Relaxed structures from a DFT study of these cases:
- the reaction NH2* + Hacac → acac* + NH3 (Hacac = acetylacetone (enol)) on AlN(0001), with NH2 on three in four of the top Al atoms and NH3 on the rest
- the reaction Hacac → C5H7O2* + H* (Hacac = acetylacetone (enol)) on AlN(0001), with NH2 on three in four of the top Al atoms and NH3 on the rest
- acetylacetone (enol) adsorbed on AlN(0001), with NH2 on three in four of the top Al atoms and NH3 on the rest

They can include metastable forms and reference structures, such as a clean host or a free molecule. Learned potentials proposed many of the starting structures, and made any amorphous part.

A slab (Al48H36N60), relaxed in r2SCAN+rVV10 with the first 57 atoms held:
144
Lattice="10.7517 0 0 -5.3759 9.3113 0 0 0 32.5" pbc="T T F"
H 1.787 0.009 6
H -0.886 1.552 6
H 1.786 3.095 6
H 7.163 3.113 6
H 4.49 4.656 6
H 1.787 6.216 6
H 7.163 6.199 6
H -0.885 7.759 6
H 1.787 9.303 6
N 7.169 0.002 7.022
N 4.48 1.552 7.023
N 9.854 1.552 7.022
N 1.793 3.106 7.022
N 7.169 3.103 7.022
N -0.896 4.656 7.023
N 4.478 4.656 7.022
N -3.583 6.209 7.023
N 1.793 6.206 7.022
N -0.897 7.76 7.023
N 4.48 7.759 7.023
N -3.583 9.31 7.023
Al 3.621 0.063 7.587
Al 0.896 1.552 7.617
Al 6.199 1.552 7.587
Al 3.62 3.04 7.587
Al -1.755 3.167 7.587
Al 0.823 4.656 7.587
Al 6.272 4.656 7.617
Al -1.755 6.144 7.587
Al 3.62 6.271 7.587
Al 0.896 7.76 7.617
Al 6.199 7.759 7.587
Al 3.621 9.248 7.587
N 3.584 0 9.482
N 8.96 0 9.482
N 0.896 1.552 9.482
N 6.272 1.552 9.482
N -1.792 3.104 9.482
N 3.584 3.104 9.482
N 0.896 4.656 9.482
N 6.272 4.656 9.482
N -1.792 6.208 9.482
N 3.584 6.208 9.482
N -4.48 7.759 9.482
N 0.896 7.759 9.482
Al 1.792 0 10.07
Al 7.168 0 10.07
Al -0.896 1.552 10.07
Al 4.48 1.552 10.07
Al 1.792 3.104 10.07
Al 7.168 3.104 10.07
Al -0.896 4.656 10.07
Al 4.48 4.656 10.07
Al -3.584 6.208 10.07
Al 1.792 6.208 10.07
Al -0.896 7.759 10.07
Al 4.48 7.759 10.07
N 1.789 0.006 11.947
N 1.788 3.1 11.947
N 4.485 4.654 11.948
N 1.791 6.213 11.947
N 7.165 6.202 11.947
N -0.889 7.76 11.947
N 7.166 -0.001 11.954
N -0.894 1.55 11.954
N 4.482 1.553 11.957
N 7.168 3.106 11.954
N -0.896 4.654 11.956
N 4.478 7.76 11.956
Al 8.955 0.003 12.571
Al 0.895 1.553 12.582
Al 6.277 1.554 12.571
Al 3.578 3.108 12.559
Al 8.959 3.099 12.571
Al 0.903 4.658 12.559
Al 6.272 4.654 12.583
Al -1.795 6.212 12.555
Al 3.583 6.201 12.559
Al -4.475 7.76 12.555
Al 0.898 7.76 12.583
Al -1.795 9.307 12.555
N 3.573 3.107 14.438
N 0.905 4.664 14.438
N -1.794 6.214 14.43
N 3.586 6.196 14.438
N -4.473 7.758 14.43
N -1.796 9.306 14.43
N 0.893 1.554 14.462
N 6.271 1.559 14.461
N -1.785 3.101 14.46
N 6.272 4.652 14.462
N 0.899 7.762 14.462
N 3.578 9.307 14.46
Al 4.467 1.55 14.976
Al -0.891 4.668 14.976
Al 4.488 7.749 14.976
Al 7.157 0.002 15.091
Al 9.86 1.541 15.09
Al 1.781 3.107 15.073
Al 7.175 3.112 15.091
Al 4.483 4.646 15.072
Al -3.583 6.21 15.069
Al 1.8 6.216 15.073
Al -0.898 7.759 15.069
Al -3.582 9.309 15.069
N 7.028 0.046 16.938
N 1.824 0.053 16.929
N 9.885 1.404 16.937
N 4.368 1.56 16.912
N 1.674 3.142 16.934
N 7.278 3.203 16.938
N 4.504 4.537 16.934
N -0.835 4.746 16.913
N 7.107 6.21 16.929
N 1.883 6.289 16.934
N -0.866 7.706 16.928
N 4.529 7.66 16.912
H 0.94 0.465 17.228
H 3.48 1.096 17.187
H 4.389 2.547 17.225
H 0.008 4.233 17.225
H 7.192 5.237 17.228
H -0.792 5.747 17.189
H 5.375 7.123 17.187
H 3.664 7.186 17.226
H -0.067 8.265 17.227
H 5.154 1.036 17.3
H 1.635 2.21 17.331
H -1.683 4.327 17.298
H 5.331 4.969 17.331
H 1.094 6.789 17.331
H 4.591 8.604 17.298
H 7.145 0.94 17.393
H 9.047 1.06 17.384
H 7.99 2.649 17.392
H 2.487 3.552 17.381
H 3.743 5.037 17.378
H 1.83 5.38 17.38
H -2.863 6.666 17.383
H -1.652 8.155 17.384
H -3.547 8.459 17.384
H -0.433 2.1 17.527
H 6.455 3.237 17.525
H 2.033 8.629 17.526

A slab (Al48C5H41N59O2), relaxed in r2SCAN+rVV10 with the first 57 atoms held:
155
Lattice="10.7517 0 0 -5.3759 9.3113 0 0 0 32.5" pbc="T T F"
H 1.787 0.009 6
H -0.886 1.552 6
H 1.786 3.095 6
H 7.163 3.113 6
H 4.49 4.656 6
H 1.787 6.216 6
H 7.163 6.199 6
H -0.885 7.759 6
H 1.787 9.303 6
N 7.169 0.002 7.022
N 4.48 1.552 7.023
N 9.854 1.552 7.022
N 1.793 3.106 7.022
N 7.169 3.103 7.022
N -0.896 4.656 7.023
N 4.478 4.656 7.022
N -3.583 6.209 7.023
N 1.793 6.206 7.022
N -0.897 7.76 7.023
N 4.48 7.759 7.023
N -3.583 9.31 7.023
Al 3.621 0.063 7.587
Al 0.896 1.552 7.617
Al 6.199 1.552 7.587
Al 3.62 3.041 7.587
Al -1.755 3.167 7.587
Al 0.823 4.656 7.587
Al 6.272 4.656 7.617
Al -1.755 6.144 7.587
Al 3.62 6.271 7.587
Al 0.896 7.76 7.617
Al 6.199 7.759 7.587
Al 3.621 9.248 7.587
N 3.584 0 9.482
N 8.96 0 9.482
N 0.896 1.552 9.482
N 6.272 1.552 9.482
N -1.792 3.104 9.482
N 3.584 3.104 9.482
N 0.896 4.656 9.482
N 6.272 4.656 9.482
N -1.792 6.207 9.482
N 3.584 6.207 9.482
N -4.48 7.759 9.482
N 0.896 7.759 9.482
Al 1.792 0 10.07
Al 7.168 0 10.07
Al -0.896 1.552 10.07
Al 4.48 1.552 10.07
Al 1.792 3.104 10.07
Al 7.168 3.104 10.07
Al -0.896 4.656 10.07
Al 4.48 4.656 10.07
Al -3.584 6.207 10.07
Al 1.792 6.207 10.07
Al -0.896 7.759 10.07
Al 4.48 7.759 10.07
N 1.793 0.008 11.942
N -0.893 1.544 11.944
N 7.164 3.107 11.946
N 7.164 6.2 11.939
N -0.881 7.762 11.949
N 4.479 1.554 11.954
N 1.786 3.108 11.956
N -0.886 4.654 11.963
N 4.479 4.659 11.954
N 1.792 6.215 11.953
N 4.474 7.753 11.965
N 1.785 9.304 11.958
Al -1.795 6.218 12.539
Al -4.469 7.761 12.54
Al 8.952 0.004 12.566
Al 0.893 1.553 12.578
Al 6.274 1.554 12.566
Al 3.58 3.107 12.564
Al 8.956 3.09 12.55
Al 0.914 4.67 12.58
Al 6.268 4.654 12.578
Al 3.571 6.197 12.584
Al 0.902 7.752 12.605
Al -1.791 9.307 12.558
N 6.269 1.561 14.446
N 3.574 3.105 14.441
N 8.96 3.087 14.421
N -1.798 6.221 14.402
N -4.46 7.762 14.405
N -1.788 9.302 14.434
N 3.573 9.306 14.448
N 0.891 1.554 14.451
N 0.918 4.692 14.484
N 6.267 4.656 14.456
N 3.563 6.194 14.488
N 0.908 7.738 14.503
Al -0.913 4.659 14.909
Al 4.501 7.76 14.936
Al 4.473 1.548 14.984
Al -3.578 6.211 15.042
Al 1.797 0.002 15.061
Al 7.154 0.009 15.096
Al 9.852 1.539 15.09
Al 1.781 3.099 15.069
Al 7.176 3.111 15.077
Al 4.485 4.634 15.093
Al -0.902 7.752 15.08
Al 1.8 6.225 15.18
N -0.943 4.699 16.801
N 4.674 7.644 16.83
N 1.845 0.074 16.919
N 6.976 0.085 16.918
N 4.409 1.525 16.914
N 9.879 1.451 16.915
N 1.642 3.126 16.909
N 7.312 3.214 16.919
N 4.563 4.506 16.942
N 7.127 6.23 16.907
N -0.872 7.627 16.933
H -0.136 4.151 17.121
H -1.818 4.286 17.147
H -0.878 5.693 17.095
O 1.927 6.37 17.062
H 5.57 7.135 17.051
H 0.964 0.489 17.227
H 3.521 1.071 17.195
H 4.454 2.501 17.249
H 7.185 5.259 17.218
H 3.9 7.12 17.224
H 5.207 0.969 17.253
H 7.194 0.994 17.305
H 1.815 2.227 17.346
H 8.017 2.616 17.336
H -2.809 6.666 17.323
H 0.004 8.029 17.261
H 4.691 8.567 17.261
H 2.254 3.774 17.383
H 5.343 5.009 17.351
H -1.581 8.173 17.411
H -3.493 8.496 17.403
H 9.211 0.988 17.512
H -0.297 2.067 17.471
H 6.486 3.227 17.502
H 3.767 4.81 17.488
H 2.049 8.738 17.54
C 1.921 6.202 18.379
H 0.743 4.383 18.659
H -0.122 5.922 18.838
C 0.818 5.402 19.027
O 3.567 8.911 19.067
C 2.844 6.66 19.304
C 3.746 7.777 19.508
H 5.74 7.116 19.751
H 0.963 5.374 20.102
H 2.764 6.105 20.233
C 4.94 7.506 20.392
H 5.289 8.431 20.849
H 4.742 6.75 21.152

A slab (Al48C5H44N60O2), relaxed in r2SCAN+rVV10 with the first 57 atoms held:
159
Lattice="10.7517 0 0 -5.3759 9.3113 0 0 0 32.5" pbc="T T F"
H 1.787 0.009 6
H -0.886 1.552 6
H 1.786 3.095 6
H 7.163 3.113 6
H 4.49 4.656 6
H 1.787 6.216 6
H 7.163 6.199 6
H -0.885 7.759 6
H 1.787 9.303 6
N 7.169 0.002 7.022
N 4.48 1.552 7.023
N 9.854 1.552 7.022
N 1.793 3.106 7.022
N 7.169 3.103 7.022
N -0.896 4.656 7.023
N 4.478 4.656 7.022
N -3.583 6.209 7.023
N 1.793 6.206 7.022
N -0.897 7.76 7.023
N 4.48 7.759 7.023
N -3.583 9.31 7.023
Al 3.621 0.063 7.587
Al 0.896 1.552 7.617
Al 6.199 1.552 7.587
Al 3.62 3.041 7.587
Al -1.755 3.167 7.587
Al 0.823 4.656 7.587
Al 6.272 4.656 7.617
Al -1.755 6.144 7.587
Al 3.62 6.271 7.587
Al 0.896 7.76 7.617
Al 6.199 7.759 7.587
Al 3.621 9.248 7.587
N 3.584 0 9.482
N 8.96 0 9.482
N 0.896 1.552 9.482
N 6.272 1.552 9.482
N -1.792 3.104 9.482
N 3.584 3.104 9.482
N 0.896 4.656 9.482
N 6.272 4.656 9.482
N -1.792 6.207 9.482
N 3.584 6.207 9.482
N -4.48 7.759 9.482
N 0.896 7.759 9.482
Al 1.792 0 10.07
Al 7.168 0 10.07
Al -0.896 1.552 10.07
Al 4.48 1.552 10.07
Al 1.792 3.104 10.07
Al 7.168 3.104 10.07
Al -0.896 4.656 10.07
Al 4.48 4.656 10.07
Al -3.584 6.207 10.07
Al 1.792 6.207 10.07
Al -0.896 7.759 10.07
Al 4.48 7.759 10.07
N 1.791 0.005 11.949
N -0.889 1.552 11.947
N 7.164 3.11 11.947
N 7.163 6.205 11.949
N -0.891 7.757 11.949
N 1.788 9.305 11.947
N 4.478 1.553 11.957
N 1.79 3.103 11.955
N -0.894 4.658 11.957
N 4.481 4.654 11.955
N 1.793 6.21 11.955
N 4.48 7.757 11.957
Al 8.957 0.004 12.554
Al 0.899 1.553 12.581
Al 6.277 1.551 12.554
Al 3.58 3.107 12.572
Al 8.958 3.1 12.551
Al 0.901 4.658 12.571
Al 6.27 4.658 12.582
Al -1.798 6.212 12.56
Al 3.583 6.203 12.573
Al -4.474 7.762 12.561
Al 0.896 7.757 12.584
Al -1.792 9.305 12.56
N 8.957 0.006 14.428
N 6.279 1.55 14.428
N 8.957 3.099 14.426
N -1.804 6.21 14.44
N -4.474 7.768 14.441
N -1.787 9.3 14.439
N 0.901 1.554 14.46
N 3.578 3.1 14.464
N 0.895 4.662 14.461
N 6.268 4.659 14.462
N 3.59 6.204 14.465
N 0.896 7.753 14.464
Al 4.49 1.542 14.981
Al -0.909 4.653 14.975
Al 4.481 7.773 14.982
Al 1.801 0.008 15.07
Al 7.169 0.002 15.068
Al 9.853 1.552 15.06
Al 1.781 3.105 15.09
Al 7.171 3.101 15.059
Al 4.484 4.645 15.093
Al 1.798 6.215 15.096
Al 7.156 6.211 15.075
Al -0.893 7.748 15.075
N 1.883 0.087 16.933
N -0.853 1.505 16.916
N 4.532 1.454 16.918
N 1.649 3.152 16.941
N 7.196 3.161 16.916
N 4.524 4.52 16.944
N -1.004 4.661 16.915
N 7.052 6.246 16.941
N 1.887 6.296 16.94
N -0.878 7.639 16.938
N 4.537 7.869 16.919
N 1.72 9.307 16.921
H 5.378 0.914 17.194
H 3.669 0.978 17.232
H -0.063 2.084 17.207
H 6.301 3.564 17.198
H -1.89 4.191 17.189
H -0.987 5.648 17.226
H 5.377 7.36 17.239
H 1.805 8.339 17.232
H 4.585 8.875 17.183
H 1.086 0.587 17.313
H 4.596 2.39 17.319
H -0.214 4.141 17.3
H 7.03 5.304 17.321
H 3.693 7.472 17.332
H -0.053 8.081 17.33
H 7.849 0.459 17.414
H 9.106 1.929 17.382
H 7.199 2.256 17.373
H 1.791 4.055 17.372
H 3.685 4.201 17.406
H 2.614 5.79 17.424
H -2.879 6.655 17.376
H -1.641 8.145 17.376
H -3.549 8.489 17.378
H 2.066 2.433 17.517
H 4.955 5.245 17.502
H 1.069 6.358 17.53
H 6.349 4.179 19.481
H -5.059 8.995 19.599
H 0.722 1.421 19.7
O 8.57 0.016 19.811
H 7.253 0.803 19.823
O 6.717 1.673 19.91
C 9.392 0.944 19.997
C 0.101 0.622 20.108
C 8.963 2.3 20.146
C 7.625 2.608 20.1
H 7.861 4.729 20.244
H -1.064 3.088 20.291
C 7.076 3.977 20.27
H 0.357 0.506 21.165
H 6.549 4.042 21.225

A slab (Al48H36N60), relaxed in r2SCAN+rVV10 with the first 57 atoms held:
144
Lattice="10.7517 0 0 -5.3759 9.3113 0 0 0 32.5" pbc="T T F"
H 1.787 0.009 6
H -0.886 1.552 6
H 1.786 3.095 6
H 7.163 3.113 6
H 4.49 4.656 6
H 1.787 6.216 6
H 7.163 6.199 6
H -0.885 7.759 6
H 1.787 9.303 6
N 7.169 0.002 7.022
N 4.48 1.552 7.023
N 9.854 1.552 7.022
N 1.793 3.106 7.022
N 7.169 3.103 7.022
N -0.896 4.656 7.023
N 4.478 4.656 7.022
N -3.583 6.209 7.023
N 1.793 6.206 7.022
N -0.897 7.76 7.023
N 4.48 7.759 7.023
N -3.583 9.31 7.023
Al 3.621 0.063 7.587
Al 0.896 1.552 7.617
Al 6.199 1.552 7.587
Al 3.62 3.04 7.587
Al -1.755 3.167 7.587
Al 0.823 4.656 7.587
Al 6.272 4.656 7.617
Al -1.755 6.144 7.587
Al 3.62 6.271 7.587
Al 0.896 7.76 7.617
Al 6.199 7.759 7.587
Al 3.621 9.248 7.587
N 3.584 0 9.482
N 8.96 0 9.482
N 0.896 1.552 9.482
N 6.272 1.552 9.482
N -1.792 3.104 9.482
N 3.584 3.104 9.482
N 0.896 4.656 9.482
N 6.272 4.656 9.482
N -1.792 6.208 9.482
N 3.584 6.208 9.482
N -4.48 7.759 9.482
N 0.896 7.759 9.482
Al 1.792 0 10.07
Al 7.168 0 10.07
Al -0.896 1.552 10.07
Al 4.48 1.552 10.07
Al 1.792 3.104 10.07
Al 7.168 3.104 10.07
Al -0.896 4.656 10.07
Al 4.48 4.656 10.07
Al -3.584 6.208 10.07
Al 1.792 6.208 10.07
Al -0.896 7.759 10.07
Al 4.48 7.759 10.07
N 1.791 0.006 11.948
N -0.889 1.552 11.947
N 7.165 3.109 11.947
N 7.164 6.204 11.948
N -0.891 7.758 11.948
N 1.789 9.306 11.947
N 4.478 1.553 11.957
N 1.79 3.103 11.954
N -0.894 4.657 11.957
N 4.482 4.654 11.954
N 1.792 6.21 11.954
N 4.48 7.757 11.957
Al 8.957 0.005 12.555
Al 0.898 1.553 12.583
Al 6.277 1.552 12.555
Al 3.58 3.107 12.571
Al 8.957 3.099 12.555
Al 0.901 4.658 12.571
Al 6.27 4.657 12.583
Al -1.797 6.212 12.559
Al 3.584 6.202 12.571
Al -4.473 7.762 12.559
Al 0.896 7.757 12.583
Al -1.793 9.304 12.559
N 8.958 0.007 14.43
N 6.279 1.551 14.431
N 8.956 3.098 14.431
N -1.803 6.211 14.438
N -4.471 7.767 14.438
N -1.789 9.3 14.438
N 0.9 1.554 14.463
N 3.577 3.1 14.461
N 0.896 4.664 14.46
N 6.268 4.657 14.463
N 3.591 6.204 14.46
N 0.896 7.755 14.463
Al 4.488 1.542 14.976
Al -0.909 4.654 14.975
Al 4.485 7.771 14.976
Al 1.8 0.008 15.073
Al 7.169 0.002 15.069
Al 9.854 1.552 15.069
Al 1.781 3.106 15.091
Al 7.169 3.102 15.069
Al 4.483 4.645 15.092
Al 1.8 6.216 15.09
Al 7.157 6.21 15.073
Al -0.893 7.749 15.073
N 7.106 0 16.928
N 1.883 0.083 16.934
N 4.528 1.453 16.913
N 9.886 1.496 16.929
N 1.65 3.148 16.938
N 7.201 3.156 16.929
N 4.513 4.514 16.938
N -1.002 4.662 16.912
N 7.053 6.243 16.934
N 1.903 6.306 16.936
N -0.868 7.64 16.934
N 4.542 7.848 16.913
H 5.373 0.915 17.189
H 3.662 0.981 17.226
H -0.067 2.058 17.229
H 6.317 3.567 17.229
H -1.89 4.197 17.189
H -0.981 5.648 17.226
H 5.385 7.337 17.226
H 1.818 8.339 17.226
H 4.583 8.849 17.189
H 1.087 0.574 17.327
H 4.59 2.397 17.298
H -0.214 4.137 17.295
H 7.024 5.308 17.327
H 3.694 7.428 17.297
H -0.041 8.075 17.329
H 7.887 0.457 17.384
H 9.099 1.942 17.386
H 7.208 2.251 17.384
H 1.781 4.038 17.397
H 3.684 4.173 17.404
H 2.617 5.753 17.389
H -2.888 6.658 17.38
H -1.629 8.135 17.384
H -3.536 8.486 17.381
H 2.026 2.413 17.521
H 4.967 5.203 17.522
H 1.082 6.341 17.524

A slab (Al48C5H44N60O2), relaxed in r2SCAN+rVV10 with the first 57 atoms held:
159
Lattice="10.7517 0 0 -5.3759 9.3113 0 0 0 32.5" pbc="T T F"
H 1.787 0.009 6
H -0.886 1.552 6
H 1.786 3.095 6
H 7.163 3.113 6
H 4.49 4.656 6
H 1.787 6.216 6
H 7.163 6.199 6
H -0.885 7.759 6
H 1.787 9.303 6
N 7.169 0.002 7.022
N 4.48 1.552 7.023
N 9.854 1.552 7.022
N 1.793 3.106 7.022
N 7.169 3.103 7.022
N -0.896 4.656 7.023
N 4.478 4.656 7.022
N -3.583 6.209 7.023
N 1.793 6.206 7.022
N -0.897 7.76 7.023
N 4.48 7.759 7.023
N -3.583 9.31 7.023
Al 3.621 0.063 7.587
Al 0.896 1.552 7.617
Al 6.199 1.552 7.587
Al 3.62 3.04 7.587
Al -1.755 3.167 7.587
Al 0.823 4.656 7.587
Al 6.272 4.656 7.617
Al -1.755 6.144 7.587
Al 3.62 6.271 7.587
Al 0.896 7.76 7.617
Al 6.199 7.759 7.587
Al 3.621 9.248 7.587
N 3.584 0 9.482
N 8.96 0 9.482
N 0.896 1.552 9.482
N 6.272 1.552 9.482
N -1.792 3.104 9.482
N 3.584 3.104 9.482
N 0.896 4.656 9.482
N 6.272 4.656 9.482
N -1.792 6.208 9.482
N 3.584 6.208 9.482
N -4.48 7.759 9.482
N 0.896 7.759 9.482
Al 1.792 0 10.07
Al 7.168 0 10.07
Al -0.896 1.552 10.07
Al 4.48 1.552 10.07
Al 1.792 3.104 10.07
Al 7.168 3.104 10.07
Al -0.896 4.656 10.07
Al 4.48 4.656 10.07
Al -3.584 6.208 10.07
Al 1.792 6.208 10.07
Al -0.896 7.759 10.07
Al 4.48 7.759 10.07
N 1.791 0.007 11.947
N 7.166 6.2 11.948
N -0.892 7.76 11.944
N -0.891 1.554 11.951
N 4.478 1.555 11.959
N 1.791 3.102 11.953
N 7.162 3.107 11.951
N -0.897 4.654 11.955
N 4.484 4.655 11.952
N 1.792 6.21 11.95
N 4.482 7.758 11.953
N 1.791 9.309 11.954
Al 8.965 0.003 12.554
Al 0.898 1.555 12.583
Al 6.272 1.555 12.562
Al 3.58 3.112 12.578
Al 8.952 3.1 12.563
Al 0.899 4.656 12.565
Al 6.268 4.655 12.592
Al -1.794 6.212 12.557
Al 3.586 6.201 12.566
Al -4.47 7.759 12.553
Al 0.893 7.755 12.568
Al -1.794 9.307 12.562
N 8.946 3.1 14.442
N 0.891 4.665 14.449
N -1.788 6.218 14.432
N 3.589 6.208 14.446
N -4.464 7.758 14.426
N 0.897 7.759 14.447
N -1.794 9.303 14.438
N 3.59 9.31 14.439
N 6.274 1.543 14.453
N 0.895 1.555 14.464
N 3.577 3.11 14.463
N 6.267 4.654 14.472
Al 4.477 1.55 15.007
Al -0.908 4.657 14.98
Al 4.501 7.754 14.974
Al 1.794 9.307 15.001
Al 1.792 0.002 15.065
Al -0.895 1.56 15.071
Al 1.778 3.113 15.098
Al 7.16 3.102 15.106
Al 4.475 4.651 15.121
Al -3.577 6.204 15.064
Al 1.797 6.211 15.065
Al -0.89 7.764 15.075
N 1.855 0.061 16.916
N 4.332 1.521 16.9
N 9.83 1.503 16.934
N 1.611 3.171 16.937
N -0.962 4.658 16.917
N 4.472 4.742 16.949
N -3.613 6.262 16.923
N 1.942 6.338 16.912
N -0.824 7.694 16.928
N 4.668 7.781 16.916
N 2.03 9.17 16.914
N 7.159 3.16 16.955
H 3.472 0.965 17.11
H 5.565 7.291 17.14
H 2.083 8.13 17.072
H 8.32 0.254 17.16
H -1.838 4.197 17.22
H -0.95 5.634 17.247
H 2.744 5.779 17.218
H 4.719 8.756 17.242
H -0.101 2.002 17.277
H 4.155 2.433 17.32
H 6.284 3.585 17.264
H -0.146 4.13 17.26
H 7.128 5.336 17.34
H -2.786 6.699 17.319
H 1.107 0.566 17.372
H 9.065 2.022 17.354
H 1.99 3.99 17.393
H 5.177 5.296 17.415
H 3.914 7.297 17.395
H 0.077 7.821 17.364
H -3.472 8.491 17.412
H 7.207 2.332 17.538
H 1.967 2.395 17.48
H 1.169 6.133 17.53
H -1.456 8.276 17.464
H 5.063 1.179 17.551
H 6.768 0.214 17.659
H 4.042 4.176 17.669
O 5.97 0.895 18.961
O 3.793 2.94 19.224
H 0.595 7.652 19.672
C 5.242 0.35 19.853
H 1.268 2.454 19.906
C 3.366 2.056 19.995
C 4.008 0.822 20.308
C 0.411 8.388 20.462
C 2.035 2.325 20.675
H 1.379 8.603 20.92
H 3.512 0.209 21.049
H 2.098 3.27 21.217
H -0.248 7.947 21.208
H 1.724 1.536 21.358
